Relaxed structures: Fm-3m NbN(100) on Fd-3m MgCu2(100)

5 cells of NbN(100) on 2 of MgCu2(100), with [031] along [001]; the film is strained by −0.4% and −0.4% in the plane and +0.4% along its normal. The learned potential PET-MAD placed the film on the substrate, for up to three pairs of terminations. DFT then relaxed up to 6 Å on each side of the interface, with the rest of the substrate held and the rest of the film rigid, and the same atoms of each slab alone.

The interface (28 Cu, 14 Mg, 30 N and 30 Nb atoms), relaxed in r2SCAN+rVV10:
102
Lattice="4.9071 4.9071 0 -4.9071 4.9071 0 0 0 38.4" pbc="T T F"
Mg -2.454 4.9 7.077
Mg 2.453 4.9 7.077
Cu 0.003 1.243 7.84
Cu 0.002 3.662 7.839
Cu 0.003 6.15 7.84
Cu 0.002 8.569 7.839
Mg -2.457 7.356 8.714
Mg 2.45 7.356 8.714
Cu -1.228 4.904 9.543
Cu 3.679 4.904 9.543
Cu -3.684 4.904 9.551
Cu 1.223 4.904 9.551
Mg -0.003 2.452 10.422
Mg -0.003 7.359 10.422
Cu -2.453 3.681 11.272
Cu 2.454 3.681 11.272
Cu -2.453 6.128 11.273
Cu 2.455 6.128 11.273
Mg -0.002 4.906 12.137
Mg 4.905 4.906 12.137
Cu -1.227 2.454 12.979
Cu 1.227 2.454 12.979
Cu -1.227 7.361 12.979
Cu 1.227 7.361 12.979
Mg 2.427 4.888 13.809
Mg -2.453 4.957 13.823
Cu 0.041 1.23 14.668
Cu -0.077 3.644 14.738
Cu 0.055 8.584 14.695
Cu -0.012 6.072 14.752
Mg -2.448 2.542 15.457
Mg 2.394 2.435 15.629
Cu 3.623 4.951 16.208
Cu 1.182 4.671 16.469
Cu -3.771 5.048 16.544
Cu -1.293 4.842 16.58
Mg -0.022 7.291 17.121
Mg -0.119 2.451 17.602
Cu 2.332 6.255 17.696
Cu -2.807 3.676 18.22
Cu 3.037 3.937 18.23
Cu -2.376 6.33 18.242
N -0.365 2.446 19.99
N 0.719 5.366 20.137
N -3.229 3.531 20.19
N 3.593 4.401 20.182
Nb -1.154 4.432 20.291
Nb -4.276 5.479 20.292
N -2.227 6.367 20.275
Nb 2.552 6.422 20.273
Nb -0.217 7.361 20.305
Nb 1.572 3.357 20.355
Nb -0.202 2.436 22.27
Nb 0.674 5.549 22.348
N -1.316 4.415 22.401
Nb 3.7 4.43 22.364
Nb -2.447 6.432 22.434
Nb 1.589 8.18 22.361
N 1.683 3.593 22.493
N -4.207 5.291 22.471
N 2.754 6.34 22.483
N -0.462 7.358 22.5
N -0.452 2.417 24.523
N -3.25 3.614 24.57
N 0.656 5.26 24.587
N -2.103 6.349 24.627
Nb 1.609 3.265 24.661
Nb -1.251 4.332 24.66
N 3.608 4.428 24.656
Nb -4.193 5.606 24.685
Nb 2.431 6.448 24.665
Nb -0.126 7.352 24.688
Nb -0.316 2.473 26.817
Nb -3.261 3.454 26.817
N 1.647 3.454 26.817
N -1.298 4.436 26.817
Nb 3.609 4.436 26.817
N -4.242 5.417 26.817
Nb 0.665 5.417 26.817
Nb -2.279 6.399 26.817
N 2.628 6.399 26.817
N -0.316 7.38 26.817
N -0.312 2.477 28.982
N -3.256 3.458 28.982
N 3.614 4.44 28.982
N 0.67 5.421 28.982
N -2.275 6.403 28.982
Nb 1.65 3.459 29.175
Nb -1.294 4.441 29.175
Nb -4.238 5.422 29.175
Nb 2.632 6.404 29.175
Nb -0.313 7.385 29.175
Nb -0.313 2.474 31.098
Nb -3.257 3.455 31.098
Nb 3.613 4.437 31.098
Nb 0.668 5.418 31.098
Nb -2.276 6.399 31.098
N 1.652 3.455 31.377
N -1.293 4.437 31.377
N -4.237 5.418 31.377
N 2.633 6.4 31.377
N -0.311 7.381 31.377

The strained slab of Fm-3m NbN(100) alone (30 N and 30 Nb atoms), relaxed in r2SCAN+rVV10:
60
Lattice="4.9071 4.9071 0 -4.9071 4.9071 0 0 0 25.6" pbc="T T F"
N -0.454 2.598 7.121
N 3.474 4.477 7.129
N 0.569 5.493 7.123
N -2.46 6.476 7.125
N -3.405 3.535 7.206
Nb 1.516 3.538 7.421
Nb 0.459 0.605 7.465
Nb -1.436 4.574 7.466
Nb 2.552 6.481 7.468
Nb -0.458 7.388 7.466
Nb -0.5 2.414 9.413
Nb 3.509 4.645 9.418
Nb 0.384 5.544 9.408
Nb -2.29 6.44 9.422
Nb -3.385 3.526 9.456
N 1.502 3.535 9.47
N -1.431 4.383 9.578
N -4.248 5.486 9.574
N 2.353 6.467 9.582
N -0.45 7.596 9.577
N -0.45 2.704 11.637
N 3.478 4.361 11.64
N 0.674 5.518 11.633
N -2.578 6.493 11.644
N -3.396 3.531 11.74
Nb 0.344 0.638 11.794
Nb 1.496 3.576 11.788
Nb -1.389 4.701 11.795
Nb 2.688 6.423 11.787
Nb -0.514 7.265 11.786
N 0.527 0.573 13.909
Nb -0.455 2.536 13.909
Nb -3.399 3.518 13.909
N 1.508 3.518 13.909
N -1.436 4.499 13.909
Nb 3.471 4.499 13.909
Nb 0.527 5.48 13.909
Nb -2.418 6.462 13.909
N 2.49 6.462 13.909
N -0.455 7.443 13.909
N -0.45 2.54 16.074
N -3.394 3.522 16.074
N 3.475 4.503 16.074
N 0.531 5.484 16.074
N -2.413 6.466 16.074
Nb 0.53 0.578 16.268
Nb 1.512 3.523 16.268
Nb -1.433 4.504 16.268
Nb 2.493 6.467 16.268
Nb -0.451 7.448 16.268
Nb -0.451 2.537 18.191
Nb -3.396 3.518 18.191
Nb 3.474 4.5 18.191
Nb 0.53 5.481 18.191
Nb -2.414 6.463 18.191
N 0.532 0.574 18.47
N 1.513 3.518 18.47
N -1.431 4.5 18.47
N 2.495 6.463 18.47
N -0.45 7.444 18.47

The interface (28 Cu, 14 Mg, 30 N and 30 Nb atoms), relaxed in r2SCAN+rVV10:
102
Lattice="4.9071 4.9071 0 -4.9071 4.9071 0 0 0 38.4" pbc="T T F"
Cu -0.004 1.273 7.205
Cu -0.001 3.638 7.205
Cu -0.004 6.18 7.205
Cu -0.001 8.545 7.205
Mg 2.447 2.456 7.873
Mg 2.448 7.363 7.873
Cu -3.681 4.907 8.814
Cu -1.235 4.907 8.808
Cu 1.227 4.907 8.814
Cu 3.673 4.907 8.808
Mg -0.003 2.451 9.676
Mg -0.003 7.359 9.676
Cu -2.454 3.679 10.511
Cu 2.453 3.679 10.511
Cu -2.455 6.136 10.51
Cu 2.452 6.136 10.51
Mg -0.001 4.905 11.389
Mg -0.001 9.812 11.389
Cu -1.227 2.454 12.228
Cu 1.227 2.454 12.228
Cu -1.227 7.361 12.228
Cu 1.227 7.361 12.228
Mg -2.452 4.907 13.056
Mg 2.454 4.907 13.104
Cu -0.071 1.208 13.922
Cu 0.07 3.7 13.923
Cu 0.06 6.141 13.966
Cu -0.062 8.58 13.963
Mg 2.477 2.489 14.757
Mg 2.429 7.326 14.755
Cu -3.666 4.927 15.534
Cu -1.239 4.884 15.545
Cu 1.235 4.94 15.861
Cu 3.668 4.871 15.858
Mg 0.002 2.453 16.36
Mg 0 7.354 16.607
Cu -2.54 3.516 17.169
Cu -2.375 6.292 17.172
Cu 2.234 3.678 17.754
Cu 2.693 6.134 17.769
Mg -0.489 4.73 17.981
Mg -4.426 5.067 17.957
N 1.881 3.504 19.848
N 3.058 6.343 19.857
Nb -2.882 3.307 20.043
N -0.931 4.485 20.022
N -3.961 5.303 20.001
Nb 0.066 2.442 20.075
Nb -2.064 6.476 20.062
N -0.026 7.356 20.087
Nb 3.793 4.321 20.176
Nb 1.11 5.531 20.195
Nb 1.99 3.333 22.128
Nb -1.049 4.329 22.125
Nb -3.855 5.573 22.121
Nb 2.837 6.43 22.119
N -0.08 2.466 22.287
N -2.992 3.55 22.293
N 3.971 4.449 22.283
N 0.929 5.268 22.328
N -1.816 6.339 22.314
Nb 0.135 7.338 22.262
N 1.989 3.579 24.384
N -3.923 5.24 24.387
N 3.092 6.439 24.353
Nb 0.218 2.394 24.508
Nb -2.981 3.25 24.497
N -0.969 4.412 24.482
Nb 3.893 4.519 24.484
Nb 1.033 5.58 24.489
Nb -2.138 6.4 24.493
N -0.165 7.405 24.471
N 0.014 2.443 26.64
N -2.93 3.424 26.64
Nb 1.977 3.424 26.64
Nb -0.968 4.406 26.64
N 3.94 4.406 26.64
Nb -3.912 5.387 26.64
N 0.995 5.387 26.64
N -1.949 6.369 26.64
Nb 2.958 6.369 26.64
Nb 0.014 7.35 26.64
N 1.981 3.428 28.805
N -0.963 4.41 28.805
N -3.907 5.391 28.805
N 2.963 6.373 28.805
N 0.018 7.354 28.805
Nb 0.018 2.448 28.999
Nb -2.927 3.429 28.999
Nb 3.943 4.411 28.999
Nb 0.999 5.392 28.999
Nb -1.945 6.374 28.999
Nb 1.98 3.425 30.922
Nb -0.964 4.406 30.922
Nb -3.909 5.388 30.922
Nb 2.961 6.369 30.922
Nb 0.017 7.351 30.922
N 0.019 2.444 31.201
N -2.925 3.425 31.201
N 3.945 4.407 31.201
N 1 5.388 31.201
N -1.944 6.369 31.201
